Relaxed structures: P-62m CaAgP(10-10) on Pm-3m BaSnO3(100)

3 cells of CaAgP(10-10) on 5 of BaSnO3(100), with [0001] along [010]; the film is strained by −1.2% and −1.9% in the plane and +1.1% along its normal. The learned potential PET-MAD placed the film on the substrate, for up to three pairs of terminations. DFT then relaxed up to 6 Å on each side of the interface, with the rest of the substrate held and the rest of the film rigid, and the same atoms of each slab alone.

The interface (36 Ag, 25 Ba, 36 Ca, 75 O, 36 P and 25 Sn atoms), relaxed in r2SCAN+rVV10:
233
Lattice="4.1233 0 0 0 20.6164 0 0 0 57.6" pbc="T T F"
O 2.059 2.06 6.854
O 2.059 6.183 6.854
O 2.059 10.307 6.854
O 2.059 14.43 6.854
O 2.059 18.553 6.854
Ba 0.001 -0.001 6.978
Ba 0.001 4.122 6.978
Ba 0.001 8.245 6.978
Ba 0.001 12.369 6.978
Ba 0.001 16.492 6.978
O 2.062 -0.002 8.914
O 0 2.06 8.914
Sn 2.061 2.059 8.893
O 2.062 4.122 8.914
O 0 6.183 8.914
Sn 2.061 6.183 8.893
O 2.062 8.245 8.914
O 0 10.307 8.914
Sn 2.061 10.306 8.893
O 2.062 12.368 8.914
O 0 14.43 8.914
Sn 2.061 14.429 8.893
O 2.062 16.491 8.914
O 0 18.553 8.914
Sn 2.061 18.552 8.893
O 2.061 2.062 10.963
Ba 4.121 4.12 10.992
O 2.061 6.185 10.963
Ba 4.121 8.244 10.992
O 2.061 10.309 10.963
Ba 4.121 12.367 10.992
O 2.061 14.432 10.963
Ba 4.121 16.49 10.992
O 2.061 18.555 10.963
Ba 4.121 20.614 10.992
O 2.062 0 13.027
O 0 2.062 13.027
Sn 2.062 2.062 13.027
O 2.062 4.123 13.027
O 0 6.185 13.027
Sn 2.062 6.185 13.027
O 2.062 8.246 13.027
O 0 10.308 13.027
Sn 2.062 10.308 13.027
O 2.062 12.37 13.027
O 0 14.431 13.027
Sn 2.062 14.431 13.027
O 2.062 16.493 13.027
O 0 18.555 13.027
Sn 2.062 18.555 13.027
Ba 0 0 15.088
O 2.062 2.062 15.088
Ba 0 4.123 15.088
O 2.062 6.185 15.088
Ba 0 8.246 15.088
O 2.062 10.308 15.088
Ba 0 12.37 15.088
O 2.062 14.431 15.088
Ba 0 16.493 15.088
O 2.062 18.555 15.088
O 2.062 0 17.15
O 0 2.062 17.15
Sn 2.062 2.062 17.15
O 2.062 4.123 17.15
O 0 6.185 17.15
Sn 2.062 6.185 17.15
O 2.062 8.246 17.15
O 0 10.308 17.15
Sn 2.062 10.308 17.15
O 2.062 12.37 17.15
O 0 14.431 17.15
Sn 2.062 14.431 17.15
O 2.062 16.493 17.15
O 0 18.555 17.15
Sn 2.062 18.555 17.15
Ba 0 0 19.212
O 2.062 2.062 19.212
Ba 0 4.123 19.212
O 2.062 6.185 19.212
Ba 0 8.246 19.212
O 2.062 10.308 19.212
Ba 0 12.37 19.212
O 2.062 14.431 19.212
Ba 0 16.493 19.212
O 2.062 18.555 19.212
O 2.062 -0.002 21.185
Sn 2.062 2.041 21.268
O 0 2.07 21.253
O 2.062 4.113 21.278
O 0 6.194 21.266
Sn 2.062 6.175 21.257
O 2.062 8.257 21.276
O 0 10.299 21.309
Sn 2.062 10.313 21.29
O 2.062 12.36 21.284
O 0 14.421 21.281
Sn 2.062 14.428 21.3
O 2.062 16.494 21.29
O 0 18.528 21.261
Sn 2.062 18.569 21.271
Ba 0.001 0.01 23.29
O 2.062 1.926 23.331
Ba 0.001 4.016 23.274
O 2.062 6.279 23.298
Ba 0.001 8.241 23.275
Ba 0.001 12.418 23.333
Ba 0.001 16.496 23.257
O 2.062 18.77 23.33
O 2.062 10.3 23.41
O 2.062 14.311 23.385
O 2.062 16.589 24.854
O 2.062 4.086 24.987
O 0.001 1.834 25.253
Sn 2.062 6.029 25.309
O 0.001 10.305 25.449
O 0.001 14.254 25.412
Sn 2.062 18.513 25.391
Sn 2.062 2.12 25.461
O 0.001 6.234 25.525
O 2.063 8.103 25.515
Sn 2.063 10.253 25.485
Sn 2.063 14.689 25.531
O 0.001 18.759 25.532
O 2.063 12.377 25.767
O 2.063 20.548 25.816
Ca 0.001 12.434 26.844
Ca 0.001 8.063 26.925
Ca 0.001 0.182 26.977
P 2.062 15.828 27.888
P 2.063 2.407 27.962
P 2.063 9.731 28.047
Ag 2.064 4.959 28.345
Ag 2.063 18.362 28.334
Ag 2.063 11.959 28.949
P 0.002 6.021 29.697
Ag 2.063 0.588 29.76
Ca 0.002 3.039 29.773
Ag 2.064 7.616 29.752
Ca 0.002 16.589 29.757
P 0.002 19.507 29.758
Ca 0.002 9.946 30.01
Ag 2.063 14.475 30.022
P 0.002 12.86 30.105
Ag 2.064 5.029 31.378
Ag 2.064 18.719 31.366
Ag 2.063 11.899 31.665
P 2.064 2.442 31.888
P 2.063 9.297 31.968
P 2.063 16.206 31.958
Ca 0.002 0.405 32.338
Ca 0.002 7.276 32.371
Ca 0.002 14.233 32.519
Ca 0.002 3.867 33.506
Ca 0.002 10.739 33.506
Ca 0.002 17.611 33.506
P 2.064 5.881 33.998
P 2.064 12.753 33.998
P 2.064 19.625 33.998
Ag 2.063 1.578 34.491
Ag 2.063 8.45 34.491
Ag 2.063 15.322 34.491
P 0.002 2.447 36.036
Ag 2.062 4.159 36.035
Ca 0.002 6.451 36.038
P 0.002 9.319 36.036
Ag 2.062 11.031 36.035
Ca 0.002 13.323 36.038
P 0.002 16.192 36.036
Ag 2.062 17.903 36.035
Ca 0.002 20.195 36.038
Ag 2.064 1.58 37.582
Ag 2.064 8.452 37.582
Ag 2.064 15.325 37.582
P 2.064 5.882 38.078
P 2.064 12.754 38.078
P 2.064 19.627 38.078
Ca 0.002 3.865 38.567
Ca 0.002 10.738 38.567
Ca 0.002 17.61 38.567
Ca 0.002 0.431 39.641
Ca 0.002 7.303 39.641
Ca 0.002 14.175 39.641
P 2.064 2.445 40.133
P 2.064 9.317 40.133
P 2.064 16.189 40.133
Ag 2.063 5.014 40.626
Ag 2.063 11.886 40.626
Ag 2.063 18.758 40.626
Ag 2.062 0.723 42.17
Ca 0.002 3.015 42.173
P 0.002 5.883 42.172
Ag 2.062 7.595 42.17
Ca 0.002 9.887 42.173
P 0.002 12.756 42.172
Ag 2.062 14.467 42.17
Ca 0.002 16.759 42.173
P 0.002 19.628 42.172
Ag 2.064 5.016 43.717
Ag 2.064 11.888 43.717
Ag 2.064 18.761 43.717
P 2.064 2.446 44.213
P 2.064 9.318 44.213
P 2.064 16.19 44.213
Ca 0.002 0.429 44.702
Ca 0.002 7.301 44.702
Ca 0.002 14.174 44.702
Ca 0.002 3.867 45.776
Ca 0.002 10.739 45.776
Ca 0.002 17.611 45.776
P 2.063 5.877 46.232
P 2.063 12.749 46.232
P 2.063 19.621 46.232
Ag 2.062 1.575 46.738
Ag 2.062 8.447 46.738
Ag 2.062 15.319 46.738
P 0.002 2.459 48.34
Ag 2.06 4.146 48.267
Ca 0 6.437 48.33
P 0.002 9.331 48.34
Ag 2.06 11.018 48.267
Ca 0 13.309 48.33
P 0.002 16.203 48.34
Ag 2.06 17.89 48.267
Ca 0 20.181 48.33
Ag 2.063 1.377 49.684
Ag 2.063 8.249 49.684
Ag 2.063 15.121 49.684
P 2.06 5.804 50.312
P 2.06 12.676 50.312
P 2.06 19.548 50.312
Ca 4.122 4.052 50.773
Ca 4.122 10.924 50.773
Ca 4.122 17.796 50.773

The strained slab of P-62m CaAgP(10-10) alone (36 Ag, 36 Ca and 36 P atoms), relaxed in r2SCAN+rVV10:
108
Lattice="4.1233 0 0 0 20.6164 0 0 0 38.4" pbc="T T F"
Ca 0.004 0.625 7.516
Ca 0.004 7.497 7.516
Ca 0.004 14.368 7.516
P 2.065 2.368 7.978
P 2.065 9.24 7.978
P 2.065 16.111 7.978
Ag 2.065 4.823 8.626
Ag 2.065 11.695 8.626
Ag 2.065 18.566 8.626
P 0.004 5.909 9.932
P 0.004 12.78 9.932
P 0.004 19.653 9.931
Ag 2.066 0.715 10.018
Ca 0.004 3.017 9.971
Ag 2.065 7.587 10.017
Ca 0.004 9.889 9.971
Ag 2.066 14.459 10.018
Ca 0.004 16.76 9.971
Ag 2.066 5.034 11.567
Ag 2.066 11.905 11.567
Ag 2.066 18.778 11.567
P 2.066 2.451 12.057
P 2.066 9.322 12.057
P 2.066 16.195 12.057
Ca 0.005 0.433 12.517
Ca 0.005 7.305 12.518
Ca 0.005 14.178 12.518
Ca 0.005 3.865 13.597
Ca 0.005 10.737 13.597
Ca 0.005 17.609 13.597
P 2.067 5.879 14.089
P 2.067 12.751 14.089
P 2.067 19.623 14.089
Ag 2.066 1.576 14.582
Ag 2.066 8.449 14.582
Ag 2.066 15.321 14.582
P 0.005 2.446 16.127
Ag 2.065 4.157 16.126
Ca 0.005 6.45 16.128
P 0.005 9.318 16.127
Ag 2.065 11.029 16.126
Ca 0.005 13.322 16.128
P 0.005 16.19 16.127
Ag 2.065 17.902 16.126
Ca 0.005 20.194 16.128
Ag 2.067 1.579 17.673
Ag 2.067 8.451 17.673
Ag 2.067 15.323 17.673
P 2.067 5.88 18.169
P 2.067 12.753 18.169
P 2.067 19.625 18.169
Ca 0.006 3.864 18.658
Ca 0.006 10.736 18.658
Ca 0.006 17.608 18.658
Ca 0.005 0.429 19.732
Ca 0.005 7.301 19.732
Ca 0.005 14.173 19.732
P 2.067 2.443 20.224
P 2.067 9.315 20.224
P 2.067 16.187 20.224
Ag 2.066 5.013 20.717
Ag 2.066 11.885 20.717
Ag 2.066 18.757 20.717
Ag 2.065 0.721 22.261
Ca 0.005 3.013 22.264
P 0.005 5.882 22.262
Ag 2.065 7.593 22.261
Ca 0.005 9.886 22.264
P 0.005 12.754 22.262
Ag 2.065 14.466 22.261
Ca 0.005 16.758 22.264
P 0.005 19.626 22.262
Ag 2.067 5.015 23.808
Ag 2.067 11.887 23.808
Ag 2.067 18.759 23.808
P 2.067 2.445 24.304
P 2.067 9.317 24.304
P 2.067 16.189 24.304
Ca 0.006 0.428 24.793
Ca 0.006 7.3 24.793
Ca 0.006 14.172 24.793
Ca 0.005 3.865 25.867
Ca 0.005 10.737 25.867
Ca 0.005 17.609 25.867
P 2.066 5.875 26.322
P 2.066 12.748 26.322
P 2.066 19.62 26.322
Ag 2.065 1.573 26.829
Ag 2.065 8.445 26.829
Ag 2.065 15.318 26.829
P 0.006 2.457 28.43
Ag 2.063 4.145 28.357
Ca 0.004 6.435 28.421
P 0.006 9.329 28.43
Ag 2.063 11.017 28.357
Ca 0.004 13.307 28.421
P 0.006 16.201 28.43
Ag 2.063 17.889 28.357
Ca 0.004 20.179 28.421
Ag 2.067 1.375 29.775
Ag 2.067 8.247 29.775
Ag 2.067 15.119 29.775
P 2.063 5.802 30.402
P 2.063 12.674 30.402
P 2.063 19.547 30.402
Ca 0.002 4.05 30.864
Ca 0.002 10.922 30.864
Ca 0.002 17.794 30.864

The interface (36 Ag, 25 Ba, 36 Ca, 75 O, 36 P and 25 Sn atoms), relaxed in r2SCAN+rVV10:
233
Lattice="4.1233 0 0 0 20.6164 0 0 0 57.6" pbc="T T F"
O 2.059 2.06 6.915
O 2.059 6.183 6.915
O 2.059 10.307 6.915
O 2.059 14.43 6.915
O 2.059 18.553 6.915
Ba 0.001 -0.001 7.039
Ba 0.001 4.122 7.039
Ba 0.001 8.245 7.039
Ba 0.001 12.369 7.039
Ba 0.001 16.492 7.039
O 2.062 -0.002 8.976
O 0 2.06 8.976
Sn 2.061 2.059 8.954
O 2.062 4.122 8.976
O 0 6.183 8.976
Sn 2.061 6.183 8.954
O 2.062 8.245 8.976
O 0 10.307 8.976
Sn 2.061 10.306 8.954
O 2.062 12.368 8.976
O 0 14.43 8.976
Sn 2.061 14.429 8.954
O 2.062 16.491 8.976
O 0 18.553 8.976
Sn 2.061 18.552 8.954
O 2.061 2.062 11.025
O 2.061 6.185 11.025
O 2.061 10.309 11.025
O 2.061 14.432 11.025
O 2.061 18.555 11.025
Ba 4.121 4.12 11.054
Ba 4.121 8.244 11.054
Ba 4.121 12.367 11.054
Ba 4.121 16.49 11.054
Ba 4.121 20.614 11.054
O 2.062 0 13.088
O 0 2.062 13.088
Sn 2.062 2.062 13.088
O 2.062 4.123 13.088
O 0 6.185 13.088
Sn 2.062 6.185 13.088
O 2.062 8.246 13.088
O 0 10.308 13.088
Sn 2.062 10.308 13.088
O 2.062 12.37 13.088
O 0 14.431 13.088
Sn 2.062 14.431 13.088
O 2.062 16.493 13.088
O 0 18.555 13.088
Sn 2.062 18.555 13.088
Ba 0 0 15.15
O 2.062 2.062 15.15
Ba 0 4.123 15.15
O 2.062 6.185 15.15
Ba 0 8.246 15.15
O 2.062 10.308 15.15
Ba 0 12.37 15.15
O 2.062 14.431 15.15
Ba 0 16.493 15.15
O 2.062 18.555 15.15
O 2.062 0 17.212
O 0 2.062 17.212
Sn 2.062 2.062 17.212
O 2.062 4.123 17.212
O 0 6.185 17.212
Sn 2.062 6.185 17.212
O 2.062 8.246 17.212
O 0 10.308 17.212
Sn 2.062 10.308 17.212
O 2.062 12.37 17.212
O 0 14.431 17.212
Sn 2.062 14.431 17.212
O 2.062 16.493 17.212
O 0 18.555 17.212
Sn 2.062 18.555 17.212
Ba 0 0 19.273
O 2.062 2.062 19.273
Ba 0 4.123 19.273
O 2.062 6.185 19.273
Ba 0 8.246 19.273
O 2.062 10.308 19.273
Ba 0 12.37 19.273
O 2.062 14.431 19.273
Ba 0 16.493 19.273
O 2.062 18.555 19.273
O 2.062 8.241 21.247
O 2.062 0.006 21.307
O 0 2.065 21.34
Sn 2.062 2.052 21.345
O 2.062 4.125 21.35
O 0 6.161 21.329
Sn 2.062 6.199 21.321
O 0 10.3 21.339
Sn 2.062 10.289 21.338
O 2.062 12.349 21.344
O 0 14.441 21.33
Sn 2.062 14.421 21.331
O 2.062 16.514 21.369
O 0 18.556 21.377
Sn 2.062 18.576 21.36
Ba 0 4.097 23.278
Ba 0 8.276 23.333
Ba 0 16.504 23.333
Ba 0 0.037 23.4
O 2.062 1.929 23.428
O 2.062 6.403 23.382
O 2.062 10.127 23.417
Ba 0 12.277 23.363
O 2.062 14.469 23.372
O 2.062 18.702 23.481
O 2.062 4.205 24.886
O 2.062 12.27 25.084
O 0.001 2.002 25.406
Sn 2.062 6.106 25.404
O 0 9.994 25.42
Sn 2.062 14.255 25.416
O 2.062 16.527 25.383
Sn 2.062 2.313 25.535
Sn 2.062 10.33 25.571
O 0 14.435 25.632
O 0.001 18.649 25.621
Sn 2.062 18.619 25.599
O 0 6.232 25.698
O 2.062 8.081 25.894
O 2.062 0.118 25.981
Ca 0.001 16.396 26.748
Ca 0 8.244 27.034
Ca 0.001 0.5 27.103
P 2.063 3.319 27.989
Ag 0.003 5.122 28.067
P 2.063 10.547 28.123
Ag 0.002 12.256 28.245
P 2.063 17.645 28.287
Ag 0.002 18.921 28.77
Ag 0.001 2.697 29.463
Ag 0.002 9.708 29.614
Ag 0.001 16.425 29.755
P 0.002 7.076 29.905
P 0.002 13.993 30.096
P 0.002 0.293 30.218
Ca 2.063 5.107 30.386
Ca 2.063 12.052 30.533
Ca 2.063 18.973 30.83
Ca 2.063 8.489 31.492
Ca 2.063 1.732 31.575
Ca 2.063 15.371 31.616
P 0.002 3.71 32.077
P 0.002 10.533 32.11
P 0.002 17.439 32.197
Ag 0.002 6.259 32.535
Ag 0.002 13.124 32.611
Ag 0.002 20.062 32.719
Ag 0 1.98 34.15
Ag 0 8.852 34.15
Ag 0 15.724 34.15
P 2.063 0.268 34.151
Ca 2.064 4.272 34.152
P 2.063 7.14 34.151
Ca 2.064 11.144 34.152
P 2.063 14.012 34.151
Ca 2.064 18.016 34.152
Ag 0.002 6.273 35.697
Ag 0.002 13.145 35.697
Ag 0.002 20.017 35.697
P 0.002 3.703 36.192
P 0.002 10.575 36.192
P 0.002 17.447 36.192
Ca 2.064 1.686 36.682
Ca 2.064 8.558 36.682
Ca 2.064 15.43 36.682
Ca 2.064 5.123 37.756
Ca 2.064 11.995 37.756
Ca 2.064 18.868 37.756
P 0.002 0.265 38.248
P 0.002 7.138 38.248
P 0.002 14.01 38.248
Ag 0.001 2.835 38.741
Ag 0.001 9.707 38.741
Ag 0.001 16.579 38.741
Ca 2.064 0.836 40.287
P 2.063 3.704 40.286
Ag 0 5.416 40.285
Ca 2.064 7.708 40.287
P 2.063 10.576 40.286
Ag 0 12.288 40.285
Ca 2.064 14.58 40.287
P 2.063 17.448 40.286
Ag 0 19.16 40.285
Ag 0.002 2.837 41.832
Ag 0.002 9.709 41.832
Ag 0.002 16.581 41.832
P 0.002 0.267 42.328
P 0.002 7.139 42.328
P 0.002 14.011 42.328
Ca 2.064 5.122 42.817
Ca 2.064 11.994 42.817
Ca 2.064 18.866 42.817
Ca 2.064 1.687 43.891
Ca 2.064 8.559 43.891
Ca 2.064 15.431 43.891
P 0.002 3.701 44.383
P 0.002 10.573 44.383
P 0.002 17.446 44.383
Ag 0.001 6.271 44.876
Ag 0.001 13.143 44.876
Ag 0.001 20.015 44.876
P 2.065 0.255 46.345
P 2.065 7.127 46.345
P 2.065 13.999 46.345
Ag 0 1.977 46.401
Ca 2.063 4.28 46.438
Ag 0 8.849 46.401
Ca 2.063 11.152 46.438
Ag 0 15.721 46.401
Ca 2.063 18.024 46.438
Ag 4.122 6.238 47.936
Ag 4.122 13.11 47.936
Ag 4.122 19.982 47.936
P 0.001 3.717 48.468
P 0.001 10.589 48.468
P 0.001 17.462 48.468
Ca 2.061 1.544 48.881
Ca 2.061 8.417 48.881
Ca 2.061 15.289 48.881
Ca 2.061 5.159 50.19
Ca 2.061 12.032 50.19
Ca 2.061 18.904 50.19
P 4.12 0.129 50.44
P 4.12 7.001 50.44
P 4.12 13.873 50.44
Ag 0 2.552 50.732
Ag 0 9.424 50.732
Ag 0 16.296 50.732

The strained slab of P-62m CaAgP(10-10) alone (36 Ag, 36 Ca and 36 P atoms), relaxed in r2SCAN+rVV10:
108
Lattice="4.1233 0 0 0 20.6164 0 0 0 35.84" pbc="T T F"
Ca 2.064 0.877 6.584
P 2.065 3.665 6.582
Ca 2.064 7.749 6.584
P 2.065 10.537 6.582
Ca 2.064 14.621 6.584
P 2.065 17.409 6.582
Ag 0.004 5.2 6.76
Ag 0.004 12.072 6.76
Ag 0.004 18.944 6.76
Ag 0.003 2.787 8.09
Ag 0.003 9.659 8.09
Ag 0.003 16.531 8.09
P 0.003 0.268 8.511
P 0.003 7.14 8.511
P 0.003 14.012 8.511
Ca 2.065 5.077 9.085
Ca 2.065 11.949 9.085
Ca 2.065 18.821 9.085
Ca 2.065 1.681 10.137
Ca 2.065 8.553 10.137
Ca 2.065 15.426 10.137
P 0.003 3.684 10.667
P 0.003 10.556 10.667
P 0.003 17.428 10.667
Ag 0.003 6.251 11.152
Ag 0.003 13.123 11.152
Ag 0.003 19.995 11.152
P 2.065 0.262 12.676
Ag 0.002 1.974 12.675
Ca 2.065 4.266 12.677
P 2.065 7.135 12.676
Ag 0.002 8.846 12.675
Ca 2.065 11.138 12.677
P 2.065 14.007 12.676
Ag 0.002 15.718 12.675
Ca 2.065 18.011 12.677
Ag 0.004 6.267 14.222
Ag 0.004 13.139 14.222
Ag 0.004 20.012 14.222
P 0.004 3.697 14.718
P 0.004 10.569 14.718
P 0.004 17.442 14.718
Ca 2.066 1.681 15.207
Ca 2.066 8.553 15.207
Ca 2.066 15.425 15.207
Ca 2.066 5.118 16.281
Ca 2.066 11.99 16.281
Ca 2.066 18.862 16.281
P 0.004 0.26 16.773
P 0.004 7.132 16.773
P 0.004 14.004 16.773
Ag 0.003 2.829 17.266
Ag 0.003 9.701 17.266
Ag 0.003 16.573 17.266
Ca 2.065 0.83 18.813
P 2.065 3.699 18.811
Ag 0.002 5.41 18.81
Ca 2.065 7.702 18.813
P 2.065 10.571 18.811
Ag 0.002 12.282 18.81
Ca 2.065 14.574 18.813
P 2.065 17.443 18.811
Ag 0.002 19.154 18.81
Ag 0.004 2.831 20.357
Ag 0.004 9.703 20.357
Ag 0.004 16.576 20.357
P 0.004 0.261 20.853
P 0.004 7.133 20.853
P 0.004 14.005 20.853
Ca 2.066 5.117 21.342
Ca 2.066 11.989 21.342
Ca 2.066 18.861 21.342
Ca 2.066 1.682 22.416
Ca 2.066 8.554 22.416
Ca 2.066 15.426 22.416
P 0.004 3.696 22.908
P 0.004 10.568 22.908
P 0.004 17.44 22.908
Ag 0.003 6.265 23.401
Ag 0.003 13.137 23.401
Ag 0.003 20.009 23.401
P 2.067 0.249 24.871
Ag 0.002 1.971 24.927
P 2.067 7.121 24.871
Ag 0.002 8.844 24.927
P 2.067 13.993 24.871
Ag 0.002 15.716 24.927
Ca 2.064 4.274 24.963
Ca 2.064 11.147 24.963
Ca 2.064 18.019 24.963
Ag 0.001 6.232 26.461
Ag 0.001 13.104 26.461
Ag 0.001 19.976 26.461
P 0.003 3.712 26.993
P 0.003 10.584 26.993
P 0.003 17.456 26.993
Ca 2.063 1.539 27.406
Ca 2.063 8.411 27.406
Ca 2.063 15.283 27.406
Ca 2.062 5.154 28.715
Ca 2.062 12.026 28.715
Ca 2.062 18.898 28.715
P 4.122 0.123 28.965
P 4.122 6.995 28.965
P 4.122 13.867 28.965
Ag 0.001 2.546 29.257
Ag 0.001 9.418 29.257
Ag 0.001 16.291 29.257

The interface (36 Ag, 25 Ba, 36 Ca, 75 O, 36 P and 25 Sn atoms), relaxed in r2SCAN+rVV10:
233
Lattice="4.1233 0 0 0 20.6164 0 0 0 57.6" pbc="T T F"
O 2.059 2.06 7.004
O 2.059 6.183 7.004
O 2.059 10.307 7.004
O 2.059 14.43 7.004
O 2.059 18.553 7.004
Ba 0.001 -0.001 7.128
Ba 0.001 4.122 7.128
Ba 0.001 8.245 7.128
Ba 0.001 12.369 7.128
Ba 0.001 16.492 7.128
Sn 2.061 2.059 9.043
Sn 2.061 6.183 9.043
Sn 2.061 10.306 9.043
Sn 2.061 14.429 9.043
Sn 2.061 18.552 9.043
O 2.062 -0.002 9.065
O 0 2.06 9.064
O 2.062 4.122 9.065
O 0 6.183 9.064
O 2.062 8.245 9.065
O 0 10.307 9.064
O 2.062 12.368 9.065
O 0 14.43 9.064
O 2.062 16.491 9.065
O 0 18.553 9.064
O 2.061 2.062 11.114
Ba 4.121 4.12 11.143
O 2.061 6.185 11.114
Ba 4.121 8.244 11.143
O 2.061 10.309 11.114
Ba 4.121 12.367 11.143
O 2.061 14.432 11.114
Ba 4.121 16.49 11.143
O 2.061 18.555 11.114
Ba 4.121 20.614 11.143
O 2.062 0 13.177
O 0 2.062 13.177
Sn 2.062 2.062 13.177
O 2.062 4.123 13.177
O 0 6.185 13.177
Sn 2.062 6.185 13.177
O 2.062 8.246 13.177
O 0 10.308 13.177
Sn 2.062 10.308 13.177
O 2.062 12.37 13.177
O 0 14.431 13.177
Sn 2.062 14.431 13.177
O 2.062 16.493 13.177
O 0 18.555 13.177
Sn 2.062 18.555 13.177
Ba 0 0 15.239
O 2.062 2.062 15.239
Ba 0 4.123 15.239
O 2.062 6.185 15.239
Ba 0 8.246 15.239
O 2.062 10.308 15.239
Ba 0 12.37 15.239
O 2.062 14.431 15.239
Ba 0 16.493 15.239
O 2.062 18.555 15.239
O 2.062 0 17.3
O 0 2.062 17.3
Sn 2.062 2.062 17.3
O 2.062 4.123 17.3
O 0 6.185 17.3
Sn 2.062 6.185 17.3
O 2.062 8.246 17.3
O 0 10.308 17.3
Sn 2.062 10.308 17.3
O 2.062 12.37 17.3
O 0 14.431 17.3
Sn 2.062 14.431 17.3
O 2.062 16.493 17.3
O 0 18.555 17.3
Sn 2.062 18.555 17.3
Ba 0 0 19.362
O 2.062 2.062 19.362
Ba 0 4.123 19.362
O 2.062 6.185 19.362
Ba 0 8.246 19.362
O 2.062 10.308 19.362
Ba 0 12.37 19.362
O 2.062 14.431 19.362
Ba 0 16.493 19.362
O 2.062 18.555 19.362
O 0 6.163 21.419
Sn 2.062 6.193 21.416
O 2.062 8.245 21.353
O 0 10.319 21.416
Sn 2.062 10.288 21.422
O 2.062 12.36 21.437
O 0 14.416 21.402
Sn 2.062 14.435 21.394
O 2.062 16.504 21.392
Sn 2.062 18.566 21.44
O 2.062 20.608 21.434
Sn 2.062 2.041 21.453
O 0 2.059 21.465
O 2.062 4.119 21.456
O 0 18.556 21.456
Ba 0.001 4.133 23.429
Ba 0.001 12.301 23.393
O 2.062 14.562 23.428
Ba 0 16.521 23.421
O 2.062 1.936 23.549
O 2.062 6.378 23.475
Ba 0.001 8.26 23.463
O 2.062 10.158 23.503
O 2.062 18.518 23.539
Ba 0.001 20.586 23.61
O 2.062 4.15 25.077
O 2.062 12.378 25.081
O 0.001 10.142 25.449
Sn 2.062 14.338 25.42
Sn 2.062 6.121 25.509
O 0.001 18.281 25.504
Sn 2.063 2.188 25.62
O 0.001 6.403 25.574
Sn 2.062 10.43 25.609
Sn 2.062 18.513 25.649
O 2.063 20.609 25.607
O 0.001 14.491 25.706
O 2.062 16.342 25.737
O 0.001 2.082 25.935
O 2.063 8.245 26.108
Ca 0.001 16.421 27.114
Ca 0.001 8.758 27.288
Ag 2.063 0.056 27.845
Ag 2.064 13.392 27.985
Ag 2.063 6.59 28.096
P 2.063 10.892 28.14
P 2.063 18.141 28.242
Ca 0.002 2.289 28.272
P 2.063 4.163 28.263
Ca 0.002 12.278 29.687
Ca 0.002 19.306 29.747
Ca 0.002 5.511 29.871
P 2.064 0.809 30.169
P 2.064 14.452 30.167
P 2.064 7.553 30.302
Ag 2.064 10.028 30.586
Ag 2.064 16.941 30.565
Ag 2.064 3.265 30.693
Ca 0.002 15.065 32.107
Ca 0.002 1.307 32.187
Ca 0.002 8.213 32.186
P 0.002 11.046 32.236
Ag 2.064 12.719 32.222
P 0.002 17.921 32.226
Ag 2.064 19.597 32.226
P 0.002 4.136 32.302
Ag 2.064 5.865 32.303
Ag 2.064 3.302 33.756
Ag 2.064 10.174 33.756
Ag 2.064 17.046 33.756
P 2.064 0.732 34.251
P 2.064 7.604 34.251
P 2.064 14.476 34.251
Ca 0.002 5.587 34.74
Ca 0.002 12.46 34.74
Ca 0.002 19.332 34.74
Ca 0.002 2.152 35.815
Ca 0.002 9.025 35.815
Ca 0.002 15.897 35.815
P 2.064 4.167 36.307
P 2.064 11.039 36.307
P 2.064 17.911 36.307
Ag 2.062 6.736 36.8
Ag 2.062 13.608 36.8
Ag 2.062 20.48 36.8
P 0.002 0.733 38.345
Ag 2.062 2.445 38.344
Ca 0.002 4.737 38.346
P 0.002 7.605 38.345
Ag 2.062 9.317 38.344
Ca 0.002 11.609 38.346
P 0.002 14.477 38.345
Ag 2.062 16.189 38.344
Ca 0.002 18.481 38.346
Ag 2.064 6.738 39.891
Ag 2.064 13.61 39.891
Ag 2.064 20.482 39.891
P 2.064 4.168 40.387
P 2.064 11.04 40.387
P 2.064 17.912 40.387
Ca 0.002 2.151 40.876
Ca 0.002 9.023 40.876
Ca 0.002 15.895 40.876
Ca 0.002 5.588 41.95
Ca 0.002 12.461 41.95
Ca 0.002 19.333 41.95
P 2.064 0.731 42.442
P 2.064 7.603 42.442
P 2.064 14.475 42.442
Ag 2.062 3.3 42.935
Ag 2.062 10.172 42.935
Ag 2.062 17.044 42.935
Ca 0.002 1.301 44.481
P 0.002 4.169 44.48
Ag 2.062 5.881 44.479
Ca 0.002 8.173 44.481
P 0.002 11.041 44.48
Ag 2.062 12.753 44.479
Ca 0.002 15.045 44.481
P 0.002 17.913 44.48
Ag 2.062 19.625 44.479
Ag 2.064 3.302 46.026
Ag 2.064 10.174 46.026
Ag 2.064 17.046 46.026
P 2.063 0.725 46.496
P 2.063 7.597 46.496
P 2.063 14.469 46.496
Ca 0.001 5.596 47.009
Ca 0.001 12.468 47.009
Ca 0.001 19.341 47.009
Ca 0.002 2.111 48.048
Ca 0.002 8.983 48.048
Ca 0.002 15.855 48.048
P 2.062 4.177 48.647
P 2.062 11.049 48.647
P 2.062 17.921 48.647
Ag 2.06 6.708 49.069
Ag 2.06 13.58 49.069
Ag 2.06 20.452 49.069
Ag 2.065 2.267 50.408
Ag 2.065 9.139 50.408
Ag 2.065 16.012 50.408
P 0.004 0.735 50.582
Ca 4.12 4.796 50.556
P 0.004 7.608 50.582
Ca 4.12 11.668 50.556
P 0.004 14.48 50.582
Ca 4.12 18.541 50.556
